Relaxed crystal structures

Gd2FeSbO7 (Imma), relaxed in r2SCAN+U:
{"group": "Imma", "cell": {"a": 7.253, "b": 7.364, "c": 10.297}, "sites": [["Gd", "4a", 0, 0, 0], ["Gd", "4c", 0.25, 0.25, 0.25], ["Fe", "4d", 0.25, 0.25, 0.75], ["Sb", "4b", 0, 0, 0.5], ["O", "4e", 0, 0.25, 0.1265], ["O", "4e", 0, 0.25, 0.4235], ["O", "4e", 0, 0.25, 0.8356], ["O", "16j", 0.2016, 0.0374, 0.6253]]}
